Relaxed structures from a DFT study of an N dangling bond (backed by three Ga) near the interface of Al2O3 on GaN(0001)

They can include metastable forms and reference structures, such as a clean host or a free molecule. Learned potentials proposed many of the starting structures, and made any amorphous part.

A reaction's end (Al52Ga75H6N75O79), relaxed in r2SCAN:
287
Lattice="11.4785 0 0 -0.4415 11.47 0 -0.3313 -0.3754 23.6772" pbc="T T T"
N 7.866 5.508 0.042
N 0.787 10.098 0.041
N 8.736 2.464 0.112
N 2.522 4.023 0.073
N 10.956 4.797 0.127
N 6.535 0.185 0.236
N 0.333 1.7 0.192
N 4.746 6.274 0.174
N 6.951 8.571 0.158
N 3.9 9.373 0.196
N 10.038 7.846 0.294
N 9.152 10.899 0.287
N 1.683 7.098 0.389
Ga 5.156 1.497 0.675
Ga 2.156 2.206 0.703
Ga 7.352 3.749 0.674
Ga 10.469 3.018 0.774
Ga 4.31 4.477 0.756
Ga 1.223 5.253 0.825
Ga 9.577 6.016 0.81
Ga 6.56 6.761 0.777
Ga 5.662 9.845 0.836
Ga 2.539 10.636 0.751
Ga 10.962 11.351 0.802
Ga 8.295 0.741 0.856
Ga 3.499 7.59 0.863
Ga 0.322 8.387 0.873
Ga 8.674 9.097 0.893
N 5.182 1.452 2.666
N 2.11 2.212 2.673
N 10.498 2.982 2.724
N 7.393 3.738 2.676
N 4.304 4.5 2.719
N 6.531 6.796 2.736
N 2.536 10.63 2.716
N 10.95 11.386 2.744
N 8.285 0.701 2.781
N 1.224 5.267 2.764
N 9.613 6.026 2.759
N 3.448 7.575 2.792
N 0.34 8.349 2.801
N 8.717 9.101 2.814
N 5.644 9.867 2.77
Ga 3.429 0.946 3.345
Ga 5.638 3.224 3.336
Ga 6.505 0.197 3.373
Ga 0.351 1.709 3.362
Ga 8.723 2.494 3.374
Ga 2.547 3.983 3.371
Ga 10.938 4.757 3.398
Ga 7.84 5.507 3.364
Ga 4.767 6.278 3.374
Ga 1.67 7.055 3.401
Ga 10.049 7.813 3.407
Ga 6.951 8.578 3.412
Ga 3.868 9.372 3.39
Ga 0.791 10.128 3.418
Ga 9.176 10.894 3.404
N 6.516 0.188 5.321
N 3.422 0.942 5.304
N 0.345 1.699 5.319
N 8.738 2.475 5.329
N 5.642 3.229 5.296
N 2.539 3.987 5.327
N 10.939 4.753 5.349
N 7.847 5.521 5.316
N 4.76 6.293 5.324
N 1.661 7.048 5.349
N 3.864 9.365 5.336
N 10.056 7.812 5.353
N 6.963 8.593 5.353
N 0.781 10.114 5.357
N 9.182 10.887 5.35
Ga 4.314 4.502 5.933
Ga 11.387 -0.077 5.998
Ga 8.286 0.687 5.966
Ga 5.184 1.453 5.952
Ga 2.101 2.205 5.978
Ga 10.506 2.967 5.984
Ga 7.404 3.742 5.956
Ga 1.223 5.265 5.992
Ga 9.607 6.027 5.974
Ga 6.53 6.799 5.958
Ga 3.43 7.572 5.956
Ga 0.342 8.326 5.993
Ga 8.741 9.098 5.982
Ga 5.633 9.877 5.967
Ga 2.542 10.637 5.983
N 8.29 0.672 7.918
N 5.173 1.453 7.897
N 2.094 2.201 7.937
N 10.517 2.953 7.943
N 7.412 3.741 7.905
N 4.313 4.512 7.875
N 9.605 6.022 7.922
N 6.54 6.816 7.9
N 3.425 7.576 7.904
N 0.345 8.314 7.944
N 8.762 9.094 7.929
N 5.631 9.885 7.911
N 2.531 10.632 7.928
N -0.078 -0.093 7.952
N 1.215 5.261 7.962
Ga 8.736 2.454 8.544
Ga 5.633 3.235 8.508
Ga 2.57 3.98 8.543
Ga 4.767 6.302 8.49
Ga 6.976 8.619 8.52
Ga 3.862 9.365 8.541
Ga 6.509 0.206 8.559
Ga 3.421 0.934 8.585
Ga 0.346 1.67 8.63
Ga 10.903 4.75 8.582
Ga 7.84 5.529 8.561
Ga 1.675 7.058 8.577
Ga 10.064 7.79 8.588
Ga 0.787 10.085 8.614
Ga 9.191 10.883 8.582
N 5.629 3.254 10.434
N 4.779 6.322 10.411
N 6.986 8.668 10.45
N 6.485 0.253 10.506
N 3.398 0.926 10.537
N 8.739 2.453 10.48
N 2.6 3.975 10.501
N 7.812 5.534 10.521
N 10.068 7.754 10.54
N 3.852 9.376 10.479
N 9.214 10.888 10.527
N 0.344 1.635 10.623
N 10.875 4.744 10.555
N 1.696 7.03 10.56
N 0.799 10.019 10.576
Ga 7.391 3.72 11.049
Ga 1.225 5.216 11.001
Ga 10.476 2.928 11.14
Ga 4.375 4.559 11.067
Ga 6.508 6.87 11.07
Ga 3.488 7.589 11.085
Ga 8.771 9.111 11.091
Ga 5.631 9.925 11.061
Ga 8.278 0.671 11.179
Ga 5.142 1.522 11.171
Ga 2.121 2.213 11.195
Ga 2.536 10.611 11.202
Ga 9.535 6.021 11.273
Ga 0.338 8.238 11.252
Ga -0.513 11.27 11.296
H 8.311 0.617 12.712
O 1.112 5.026 12.831
O 6.58 7.385 12.833
O 4.778 1.939 12.948
O 7.317 3.364 12.87
O 4.777 4.782 12.909
O 3.88 7.513 12.886
O 9.072 8.961 12.919
O 5.332 10.004 12.875
O 1.837 2.448 13.031
O 10.401 2.999 13.076
O 9.033 6.13 13.129
O -0.251 10.702 13.089
O 2.554 10.833 13.083
O 0.226 7.85 13.159
Al 5.607 3.311 13.739
Al 8.139 7.671 13.659
Al 0.519 3.586 13.785
Al 5.293 8.39 13.802
Al 8.732 2.898 13.876
Al 4.031 6.07 13.911
Al 0.843 6.375 13.933
Al 4.161 10.904 13.936
Al 10.568 9.195 14.066
Al 1.132 11.132 14.294
Al 2.861 2.392 14.5
O 8.66 1.33 14.748
O -0.284 5.224 14.816
O 2.432 6.197 14.754
O 6.964 8.627 14.846
Al 9.345 5.734 14.905
O 5.545 0.468 15.007
O 4.127 3.595 14.983
O 4.245 9.426 14.966
O 5.081 6.862 15.059
O 9.653 7.625 15.092
O 3.058 0.737 15.203
O 0.423 0.782 15.159
O 6.653 2.976 15.219
O 8.977 4.016 15.171
O 0.713 9.623 15.225
O 9.443 10.242 15.212
O 1.377 3.137 15.346
Al 10.15 0.497 15.36
Al 7.03 1.175 15.587
O 7.528 5.943 15.638
Al 7.958 9.644 15.937
Al 6.503 7.321 16.117
Al 7.466 4.221 16.274
Al 4.507 0.84 16.492
Al 2.424 6.496 16.5
Al 0.636 1.966 16.617
Al -0.156 5.063 16.621
O 7.26 11.098 16.559
Al 4.355 3.956 16.708
Al 4.071 9.164 16.655
O 10.335 1.424 16.839
O 2.59 8.22 16.84
O 9.729 5.824 16.933
O 0.743 6.504 16.875
Al 0.977 9.098 16.882
Al 9.621 7.612 17.008
O 7.969 8.271 17.071
O 6.152 1.446 17.202
O 3.819 2.366 17.269
O 5.333 8.067 17.339
O 5.931 4.52 17.354
O 3.238 5.209 17.392
O 10.767 8.908 17.428
O -0.006 3.542 17.481
O 3.978 10.758 17.457
O 8.51 3.815 17.759
Al 9.573 2.457 18.014
Al 7.151 0.378 18.077
O 1.514 1.382 18.102
O 1.549 9.851 18.473
Al 9.063 5.359 18.669
O 8.5 1.196 18.759
Al 3.306 2.315 18.957
O 9.685 7.224 18.966
Al 5.075 7.687 19.05
Al 10.266 9.302 19.11
Al 1.532 -0.022 19.202
Al 5.908 4.636 19.18
O 2.139 3.673 19.325
Al 2.959 5.309 19.326
O 5.905 10.812 19.252
O -0.63 11.016 19.318
Al 0.319 3.474 19.363
O 10.729 4.966 19.384
O 4.673 6.014 19.388
O 1.704 6.644 19.4
O 3.748 8.819 19.417
O 8.678 10.124 19.352
Al 4.093 10.656 19.357
O 10.576 2.2 19.494
O 3.393 0.6 19.596
Al 1.945 8.444 19.637
Al 9.866 0.507 19.679
O 4.82 3.268 19.655
O 7.549 5.212 19.693
Al -0.221 6.663 19.786
O 6.483 8.117 19.942
Al 7.108 9.704 19.87
O 0.106 8.476 20.076
O 1.574 -0.271 21.141
O 0.535 3.648 21.298
O 3.151 5.055 21.255
O 3.981 10.624 21.33
O 9.323 0.635 21.412
O 6.711 2.054 21.35
O 3.403 2.275 21.546
Al 5.235 2.941 21.542
O 5.832 4.765 21.529
O 10.595 6.28 21.494
O 2.036 8.677 21.459
O 8.945 3.836 21.575
Al 7.612 5.144 21.641
H 1.695 6.171 21.573
O 7.233 9.776 21.641
Al 3.164 0.455 21.679
H 0.99 6.285 21.746
O 7.966 6.941 21.737
O 4.812 7.64 21.745
O 10.017 9.268 21.737
Al 0.468 9.602 21.768
Al 8.327 2.122 21.9
Al 2.239 3.631 21.859
Al 10.579 4.498 21.924
Al 6.602 8.094 21.894
Al 4.512 5.885 21.992
Al 3.657 9.009 22.017
Al 9.573 7.543 22.147
Al 8.759 10.488 22.146
H -0.021 1.3 22.848
H 6.239 -0.22 22.892
H 1.38 6.767 23.053
N 5.255 2.878 23.65
N 3.088 0.519 23.656

A reaction's end (Al52Ga75H6N75O79), relaxed in r2SCAN:
287
Lattice="11.4785 0 0 -0.4415 11.47 0 -0.3313 -0.3754 23.6772" pbc="T T T"
N 7.868 5.509 0.044
N 0.789 10.099 0.042
N 8.737 2.465 0.114
N 2.523 4.024 0.075
N 10.957 4.798 0.129
N 6.536 0.186 0.237
N 0.335 1.701 0.194
N 4.747 6.276 0.176
N 6.952 8.572 0.16
N 3.901 9.374 0.198
N 10.04 7.847 0.295
N 9.153 10.9 0.289
N 1.684 7.098 0.391
Ga 5.157 1.498 0.676
Ga 2.158 2.207 0.704
Ga 7.353 3.75 0.676
Ga 10.471 3.019 0.776
Ga 4.311 4.478 0.758
Ga 1.224 5.253 0.827
Ga 9.578 6.017 0.812
Ga 6.561 6.762 0.779
Ga 5.663 9.846 0.838
Ga 2.541 10.637 0.753
Ga 10.964 11.352 0.803
Ga 8.297 0.743 0.858
Ga 3.5 7.591 0.866
Ga 0.323 8.387 0.874
Ga 8.676 9.098 0.895
N 5.184 1.453 2.667
N 2.111 2.214 2.675
N 10.5 2.984 2.725
N 7.395 3.739 2.677
N 4.305 4.501 2.72
N 6.532 6.797 2.738
N 2.538 10.632 2.717
N 10.952 11.388 2.745
N 8.287 0.703 2.783
N 1.226 5.268 2.766
N 9.614 6.027 2.761
N 3.449 7.576 2.794
N 0.342 8.35 2.803
N 8.719 9.102 2.816
N 5.646 9.869 2.772
Ga 3.431 0.947 3.347
Ga 5.64 3.225 3.337
Ga 6.506 0.198 3.375
Ga 0.352 1.71 3.364
Ga 8.725 2.495 3.376
Ga 2.549 3.984 3.373
Ga 10.939 4.758 3.4
Ga 7.841 5.508 3.366
Ga 4.769 6.279 3.376
Ga 1.671 7.056 3.403
Ga 10.05 7.814 3.409
Ga 6.952 8.58 3.414
Ga 3.87 9.374 3.391
Ga 0.793 10.129 3.419
Ga 9.178 10.896 3.405
N 6.517 0.189 5.323
N 3.423 0.943 5.306
N 0.346 1.7 5.321
N 8.74 2.477 5.331
N 5.643 3.23 5.298
N 2.541 3.989 5.329
N 7.848 5.522 5.318
N 4.761 6.294 5.325
N 3.866 9.366 5.338
N 10.941 4.755 5.351
N 1.663 7.049 5.351
N 10.058 7.813 5.354
N 6.964 8.594 5.355
N 0.783 10.116 5.359
N 9.184 10.888 5.352
Ga 4.316 4.503 5.935
Ga 11.389 -0.076 6
Ga 8.287 0.688 5.968
Ga 5.185 1.454 5.953
Ga 2.103 2.206 5.98
Ga 10.508 2.968 5.986
Ga 7.406 3.743 5.958
Ga 1.224 5.266 5.994
Ga 9.609 6.028 5.976
Ga 6.532 6.801 5.959
Ga 3.432 7.573 5.958
Ga 0.343 8.327 5.994
Ga 8.743 9.099 5.983
Ga 5.635 9.878 5.968
Ga 2.544 10.638 5.984
N 8.292 0.673 7.919
N 5.174 1.454 7.899
N 2.095 2.202 7.939
N 10.518 2.954 7.945
N 7.413 3.742 7.907
N 4.314 4.514 7.877
N 9.606 6.024 7.923
N 6.542 6.818 7.901
N 3.426 7.577 7.905
N 0.346 8.316 7.946
N 8.764 9.095 7.931
N 5.632 9.886 7.913
N 2.532 10.633 7.93
N -0.076 -0.092 7.953
N 1.217 5.263 7.964
Ga 8.737 2.455 8.546
Ga 5.634 3.236 8.51
Ga 2.571 3.981 8.544
Ga 4.768 6.304 8.492
Ga 6.977 8.62 8.521
Ga 3.863 9.367 8.543
Ga 6.511 0.208 8.561
Ga 3.423 0.935 8.586
Ga 0.348 1.671 8.632
Ga 10.904 4.751 8.583
Ga 7.842 5.531 8.563
Ga 1.677 7.059 8.579
Ga 10.065 7.791 8.589
Ga 0.789 10.086 8.616
Ga 9.193 10.884 8.583
N 5.631 3.255 10.436
N 4.78 6.323 10.413
N 6.486 0.255 10.507
N 3.4 0.927 10.539
N 8.741 2.455 10.482
N 2.602 3.977 10.503
N 7.814 5.535 10.523
N 10.069 7.755 10.541
N 6.988 8.669 10.451
N 3.854 9.378 10.481
N 9.216 10.89 10.529
N 0.345 1.636 10.625
N 10.876 4.746 10.557
N 1.698 7.032 10.561
N 0.801 10.021 10.577
Ga 1.226 5.218 11.002
Ga 10.477 2.93 11.142
Ga 7.393 3.721 11.05
Ga 4.377 4.56 11.069
Ga 6.51 6.871 11.071
Ga 3.489 7.591 11.087
Ga 8.773 9.112 11.093
Ga 5.632 9.927 11.063
Ga 8.279 0.672 11.181
Ga 5.144 1.523 11.173
Ga 2.123 2.214 11.197
Ga 2.538 10.613 11.203
Ga 9.536 6.022 11.274
Ga 0.339 8.239 11.253
Ga -0.511 11.272 11.298
H 8.312 0.618 12.714
O 1.114 5.027 12.833
O 6.581 7.387 12.835
O 7.318 3.365 12.872
O 4.778 4.784 12.911
O 3.882 7.515 12.887
O 9.073 8.963 12.92
O 5.334 10.006 12.877
O 4.779 1.94 12.95
O 1.839 2.449 13.033
O 10.402 3.001 13.078
O 9.034 6.132 13.131
O -0.25 10.704 13.09
O 2.555 10.834 13.084
O 0.227 7.851 13.16
Al 5.608 3.312 13.74
Al 8.14 7.673 13.66
Al 0.521 3.587 13.787
Al 5.295 8.393 13.804
Al 8.734 2.9 13.878
Al 4.033 6.072 13.912
Al 0.844 6.377 13.934
Al 4.162 10.907 13.938
Al 10.569 9.196 14.067
Al 1.134 11.133 14.296
Al 2.864 2.393 14.501
O 8.662 1.332 14.749
O -0.282 5.225 14.817
O 2.434 6.199 14.755
O 6.965 8.629 14.848
Al 9.347 5.736 14.907
O 5.547 0.47 15.009
O 4.129 3.596 14.985
O 4.247 9.428 14.968
O 5.082 6.864 15.06
O 9.654 7.627 15.094
O 3.061 0.738 15.205
O 0.425 0.782 15.162
O 6.655 2.977 15.221
O 8.978 4.018 15.173
O 0.715 9.624 15.227
O 9.444 10.244 15.213
O 1.379 3.138 15.347
Al 10.152 0.498 15.361
Al 7.032 1.177 15.589
O 7.529 5.945 15.64
Al 7.96 9.645 15.939
Al 6.504 7.323 16.118
Al 7.468 4.223 16.276
Al 4.509 0.841 16.494
Al 2.426 6.497 16.501
Al 0.638 1.968 16.62
Al -0.154 5.065 16.623
O 7.261 11.1 16.561
Al 4.356 3.958 16.71
Al 4.073 9.166 16.657
O 10.336 1.427 16.84
O 2.592 8.222 16.841
O 9.731 5.826 16.935
O 0.745 6.506 16.876
Al 0.979 9.098 16.883
Al 9.623 7.614 17.01
O 7.971 8.273 17.072
O 6.154 1.447 17.204
O 3.82 2.367 17.271
O 5.335 8.069 17.341
O 5.932 4.521 17.356
O 3.239 5.21 17.393
O 10.769 8.909 17.43
O -0.003 3.544 17.483
O 3.979 10.759 17.459
O 8.511 3.817 17.76
Al 9.574 2.458 18.016
Al 7.153 0.379 18.079
O 1.515 1.384 18.105
O 1.551 9.852 18.474
Al 9.064 5.361 18.671
O 8.501 1.197 18.761
Al 3.307 2.316 18.959
O 9.687 7.226 18.968
Al 5.076 7.688 19.052
Al 10.267 9.303 19.112
Al 1.534 -0.021 19.204
Al 5.909 4.638 19.183
O 2.141 3.675 19.328
Al 2.961 5.311 19.328
O 5.907 10.813 19.254
O -0.628 11.017 19.319
Al 0.32 3.476 19.365
O 10.73 4.967 19.386
O 4.674 6.015 19.389
O 1.704 6.645 19.401
O 3.75 8.82 19.419
O 8.679 10.126 19.354
Al 4.095 10.658 19.359
O 10.577 2.202 19.496
O 3.394 0.602 19.598
Al 1.947 8.445 19.639
Al 9.868 0.509 19.681
O 4.822 3.269 19.657
O 7.551 5.213 19.695
Al -0.219 6.665 19.788
O 6.485 8.118 19.944
Al 7.11 9.705 19.872
O 0.108 8.478 20.079
O 1.575 -0.27 21.142
O 0.537 3.651 21.299
O 3.152 5.057 21.257
O 3.982 10.626 21.332
O 9.324 0.637 21.413
O 6.713 2.055 21.352
O 3.404 2.277 21.547
Al 5.236 2.942 21.544
O 5.833 4.766 21.53
O 10.596 6.281 21.495
O 2.038 8.678 21.46
O 8.946 3.837 21.577
Al 7.613 5.145 21.643
H 1.694 6.174 21.577
O 7.234 9.777 21.643
Al 3.165 0.456 21.681
H 0.989 6.291 21.748
O 7.968 6.942 21.739
O 4.814 7.641 21.747
O 10.018 9.27 21.739
Al 0.47 9.603 21.77
Al 8.328 2.124 21.902
Al 2.241 3.632 21.86
Al 10.58 4.499 21.926
Al 6.603 8.095 21.896
Al 4.514 5.886 21.994
Al 3.658 9.011 22.02
Al 9.574 7.545 22.148
Al 8.761 10.49 22.148
H -0.02 1.302 22.85
H 6.241 -0.219 22.893
H 1.382 6.765 23.055
N 3.089 0.52 23.657
N 5.257 2.879 23.651

A reaction's end (Al52Ga75H6N75O79), relaxed in r2SCAN:
287
Lattice="11.4785 0 0 -0.4415 11.47 0 -0.3313 -0.3754 23.6772" pbc="T T T"
N 7.868 5.509 0.044
N 0.789 10.099 0.043
N 8.738 2.465 0.114
N 2.523 4.024 0.075
N 10.957 4.798 0.129
N 6.537 0.186 0.237
N 0.335 1.701 0.194
N 4.748 6.275 0.176
N 6.953 8.572 0.16
N 3.902 9.374 0.198
N 10.04 7.847 0.296
N 9.153 10.9 0.289
N 1.685 7.099 0.393
Ga 5.158 1.498 0.676
Ga 2.158 2.207 0.704
Ga 7.354 3.75 0.676
Ga 10.471 3.019 0.776
Ga 4.311 4.478 0.758
Ga 1.225 5.253 0.827
Ga 9.578 6.017 0.812
Ga 6.562 6.762 0.779
Ga 5.663 9.846 0.838
Ga 2.541 10.637 0.753
Ga 10.964 11.352 0.803
Ga 8.297 0.742 0.858
Ga 3.501 7.591 0.866
Ga 0.323 8.388 0.875
Ga 8.676 9.098 0.895
N 5.184 1.453 2.667
N 2.112 2.214 2.675
N 10.5 2.984 2.726
N 7.395 3.739 2.678
N 4.306 4.501 2.72
N 6.532 6.797 2.738
N 2.538 10.631 2.718
N 10.952 11.388 2.745
N 8.287 0.702 2.783
N 1.226 5.268 2.766
N 9.614 6.027 2.761
N 3.45 7.576 2.794
N 0.342 8.35 2.803
N 8.719 9.102 2.816
N 5.646 9.868 2.772
Ga 3.431 0.947 3.347
Ga 5.64 3.225 3.337
Ga 6.507 0.198 3.375
Ga 0.353 1.71 3.364
Ga 8.725 2.495 3.376
Ga 2.55 3.984 3.373
Ga 10.94 4.758 3.4
Ga 7.842 5.507 3.367
Ga 4.769 6.279 3.376
Ga 1.672 7.056 3.403
Ga 10.051 7.814 3.409
Ga 6.953 8.579 3.414
Ga 3.87 9.373 3.392
Ga 0.793 10.129 3.42
Ga 9.178 10.895 3.406
N 6.518 0.189 5.323
N 3.423 0.943 5.306
N 0.347 1.7 5.321
N 8.74 2.476 5.331
N 5.644 3.23 5.298
N 2.541 3.988 5.329
N 7.848 5.522 5.318
N 4.762 6.294 5.326
N 3.866 9.366 5.338
N 10.941 4.755 5.351
N 1.663 7.048 5.351
N 10.058 7.813 5.355
N 6.965 8.594 5.355
N 0.783 10.115 5.359
N 9.184 10.888 5.352
Ga 4.316 4.503 5.935
Ga 11.389 -0.076 6
Ga 8.288 0.688 5.968
Ga 5.186 1.454 5.953
Ga 2.103 2.206 5.98
Ga 10.508 2.968 5.986
Ga 7.406 3.743 5.958
Ga 1.225 5.266 5.994
Ga 9.609 6.028 5.976
Ga 6.532 6.801 5.96
Ga 3.432 7.572 5.958
Ga 0.344 8.327 5.994
Ga 8.743 9.099 5.984
Ga 5.635 9.877 5.969
Ga 2.544 10.638 5.985
N 8.292 0.673 7.92
N 5.175 1.454 7.899
N 2.096 2.202 7.939
N 10.518 2.954 7.945
N 7.414 3.742 7.907
N 4.314 4.513 7.877
N 9.607 6.023 7.924
N 6.542 6.817 7.902
N 3.426 7.577 7.906
N 0.347 8.315 7.946
N 8.764 9.095 7.931
N 5.633 9.886 7.913
N 2.533 10.633 7.93
N -0.076 -0.092 7.953
N 1.217 5.263 7.964
Ga 8.737 2.454 8.546
Ga 5.634 3.236 8.51
Ga 2.571 3.981 8.544
Ga 4.768 6.303 8.492
Ga 6.977 8.62 8.522
Ga 3.864 9.366 8.543
Ga 6.511 0.207 8.561
Ga 3.423 0.934 8.586
Ga 0.348 1.671 8.632
Ga 10.905 4.751 8.584
Ga 7.842 5.53 8.563
Ga 1.677 7.059 8.579
Ga 10.065 7.791 8.59
Ga 0.789 10.086 8.616
Ga 9.193 10.884 8.584
N 5.631 3.255 10.436
N 4.781 6.323 10.413
N 6.486 0.254 10.508
N 3.4 0.926 10.539
N 8.741 2.454 10.483
N 2.602 3.976 10.503
N 7.814 5.535 10.524
N 10.07 7.755 10.542
N 6.988 8.669 10.452
N 3.854 9.377 10.481
N 9.216 10.889 10.529
N 0.345 1.635 10.625
N 10.877 4.745 10.557
N 1.698 7.031 10.562
N 0.801 10.02 10.578
Ga 1.227 5.217 11.003
Ga 10.477 2.929 11.143
Ga 7.393 3.721 11.05
Ga 4.377 4.56 11.069
Ga 6.51 6.871 11.072
Ga 3.489 7.59 11.087
Ga 8.773 9.111 11.093
Ga 5.632 9.927 11.063
Ga 8.28 0.672 11.181
Ga 5.144 1.523 11.173
Ga 2.123 2.213 11.196
Ga 2.538 10.612 11.204
Ga 9.536 6.022 11.275
Ga 0.34 8.238 11.254
Ga -0.511 11.271 11.298
H 8.312 0.617 12.714
O 1.115 5.027 12.833
O 6.582 7.387 12.835
O 7.319 3.364 12.872
O 4.779 4.784 12.911
O 3.882 7.514 12.888
O 9.074 8.962 12.921
O 5.333 10.006 12.877
O 4.777 1.941 12.951
O 1.84 2.448 13.032
O 10.403 3 13.079
O 9.035 6.131 13.131
O -0.25 10.703 13.091
O 2.555 10.833 13.084
O 0.227 7.85 13.16
Al 5.609 3.312 13.741
Al 8.14 7.672 13.661
Al 0.522 3.586 13.787
Al 5.295 8.393 13.804
Al 8.735 2.899 13.878
Al 4.034 6.072 13.912
Al 0.845 6.376 13.935
Al 4.161 10.906 13.94
Al 10.569 9.195 14.068
Al 1.134 11.131 14.296
Al 2.866 2.391 14.499
O 8.663 1.331 14.749
O -0.281 5.225 14.818
O 2.435 6.198 14.755
O 6.966 8.628 14.848
Al 9.348 5.736 14.907
O 5.548 0.47 15.008
O 4.13 3.595 14.985
O 4.248 9.428 14.969
O 5.083 6.863 15.061
O 9.655 7.627 15.094
O 3.063 0.736 15.204
O 0.426 0.781 15.163
O 6.655 2.977 15.221
O 8.979 4.017 15.173
O 0.715 9.622 15.227
O 9.445 10.244 15.214
O 1.382 3.136 15.346
Al 10.153 0.498 15.362
Al 7.033 1.176 15.589
O 7.53 5.945 15.641
Al 7.96 9.645 15.939
Al 6.505 7.323 16.119
Al 7.468 4.222 16.276
Al 4.51 0.841 16.494
Al 2.427 6.498 16.501
Al 0.64 1.969 16.619
Al -0.153 5.067 16.624
O 7.262 11.099 16.561
Al 4.356 3.957 16.71
Al 4.074 9.166 16.658
O 10.337 1.429 16.839
O 2.593 8.222 16.841
O 9.732 5.825 16.935
O 0.745 6.51 16.874
Al 0.979 9.095 16.883
Al 9.622 7.614 17.01
O 7.971 8.273 17.073
O 6.155 1.447 17.204
O 3.821 2.366 17.271
O 5.336 8.069 17.341
O 5.932 4.521 17.356
O 3.239 5.209 17.393
O 10.768 8.909 17.43
O 0.002 3.545 17.482
O 3.98 10.759 17.459
O 8.512 3.817 17.76
Al 9.572 2.457 18.016
Al 7.153 0.378 18.079
O 1.516 1.384 18.105
O 1.551 9.851 18.474
Al 9.065 5.361 18.672
O 8.501 1.196 18.761
Al 3.307 2.315 18.959
O 9.687 7.225 18.968
Al 5.077 7.688 19.052
Al 10.268 9.304 19.112
Al 1.534 -0.021 19.203
Al 5.909 4.637 19.182
O 2.142 3.674 19.329
Al 2.961 5.311 19.328
O 5.908 10.812 19.255
O -0.628 11.017 19.319
Al 0.321 3.475 19.364
O 10.731 4.967 19.386
O 4.675 6.015 19.389
O 1.705 6.645 19.401
O 3.75 8.819 19.419
O 8.68 10.125 19.355
Al 4.095 10.657 19.36
O 10.577 2.202 19.495
O 3.395 0.601 19.598
Al 1.947 8.445 19.639
Al 9.868 0.509 19.681
O 4.822 3.268 19.657
O 7.551 5.213 19.695
Al -0.219 6.664 19.788
O 6.485 8.118 19.945
Al 7.11 9.704 19.872
O 0.108 8.477 20.079
O 1.576 -0.271 21.142
O 0.537 3.649 21.299
O 3.153 5.057 21.257
O 3.982 10.625 21.332
O 9.325 0.637 21.414
O 6.713 2.055 21.352
O 3.405 2.276 21.548
Al 5.237 2.942 21.543
O 5.834 4.766 21.53
O 10.596 6.281 21.495
O 2.037 8.677 21.461
O 8.946 3.837 21.577
Al 7.614 5.145 21.642
H 1.694 6.17 21.577
O 7.235 9.777 21.644
Al 3.165 0.455 21.681
H 0.989 6.288 21.747
O 7.968 6.942 21.739
O 4.814 7.64 21.747
O 10.018 9.269 21.739
Al 0.47 9.603 21.77
Al 8.329 2.123 21.902
Al 2.241 3.632 21.86
Al 10.581 4.498 21.926
Al 6.603 8.094 21.896
Al 4.514 5.886 21.994
Al 3.658 9.01 22.02
Al 9.574 7.544 22.149
Al 8.761 10.489 22.148
H -0.019 1.301 22.85
H 6.241 -0.219 22.893
H 1.382 6.768 23.056
N 3.09 0.519 23.657
N 5.257 2.879 23.651
